Relaxed structures: In0.5625Al0.25Ga0.1875As/In0.5625Al0.4375As on InP(001)

Each layer is strained to the substrate's lattice, and an alloy is one quasirandom cell.

A superlattice of the two layers (Al17As48Ga4In27), relaxed in r2SCAN:
96
Lattice="8.3226 0 0 0 8.3226 0 0 0 35.4345" pbc="T T T"
In 8.286 8.284 0.632
Al 4.193 4.196 0.7
In 8.286 4.201 0.727
Al 4.192 8.29 0.685
As 2.166 0.001 2.052
As 2.193 4.161 2.112
As 6.121 4.267 2.226
As 6.152 8.218 2.167
In 2.134 2.056 3.664
In 6.194 2.058 3.666
In 2.126 6.266 3.66
Ga 6.189 6.266 3.661
As 8.214 6.248 5.051
As 0.003 2.083 5.17
As 4.267 6.347 5.19
As 4.163 1.974 5.31
In 4.197 4.197 6.691
In 8.277 4.204 6.693
Al 4.197 8.284 6.705
In 8.282 8.287 6.696
As 2.185 8.211 8.114
As 6.13 0 8.231
As 2.087 4.263 8.209
As 6.227 4.156 8.326
In 2.139 2.052 9.625
Al 6.196 2.056 9.637
Ga 2.132 6.262 9.612
Ga 6.197 6.261 9.628
As 0.005 6.276 10.889
As 8.222 2.047 10.991
As 4.163 6.246 11.077
As 4.28 2.074 11.184
Al 4.191 4.191 12.493
In 8.286 4.196 12.467
Al 4.191 8.29 12.506
In 8.285 8.286 12.551
As 2.199 -0.001 13.922
As 2.175 4.161 13.876
As 6.141 4.267 13.989
As 6.112 8.216 14.035
In 2.147 2.096 15.48
In 6.18 2.096 15.481
In 2.139 6.225 15.477
Ga 6.179 6.226 15.478
As 8.215 6.253 16.847
As 0.002 2.063 16.962
As 4.268 6.149 17.026
As 4.164 2.17 17.143
Al 4.198 4.193 18.517
In 8.285 4.194 18.455
In 8.279 8.282 18.507
In 4.197 8.286 18.564
As 2.162 4.281 19.894
As 6.159 4.164 20.012
As 2.062 8.219 20.064
As 6.256 0.003 20.181
In 2.087 2.142 21.434
Al 6.234 2.136 21.444
Al 2.087 6.19 21.428
Al 6.234 6.192 21.435
As 4.161 6.137 22.789
As 8.321 6.125 22.777
As 4.27 2.181 22.904
As 8.213 2.189 22.891
Al 4.192 4.196 24.304
Al 8.291 4.194 24.304
In 4.195 8.286 24.304
In 8.283 8.284 24.306
As 2.08 4.168 25.603
As 6.242 4.279 25.717
As 2.086 0.005 25.816
As 6.23 8.22 25.931
In 6.231 2.148 27.286
In 2.097 2.152 27.287
In 2.096 6.183 27.289
Al 6.232 6.187 27.287
As 8.215 6.211 28.72
As 0.002 2.1 28.835
As 4.275 6.115 28.776
As 4.164 2.201 28.891
Al 4.195 4.194 30.314
In 4.196 8.286 30.269
In 8.282 8.281 30.327
In 8.286 4.193 30.375
As 2.206 4.275 31.753
As 2.104 8.216 31.825
As 6.211 0.002 31.939
As 6.11 4.164 31.868
In 2.149 2.104 33.247
Al 2.141 6.224 33.239
Al 6.188 6.226 33.246
Al 6.185 2.101 33.253
As 0.004 6.204 34.481
As 8.22 2.115 34.597
As 4.166 6.24 34.701
As 4.282 2.085 34.816
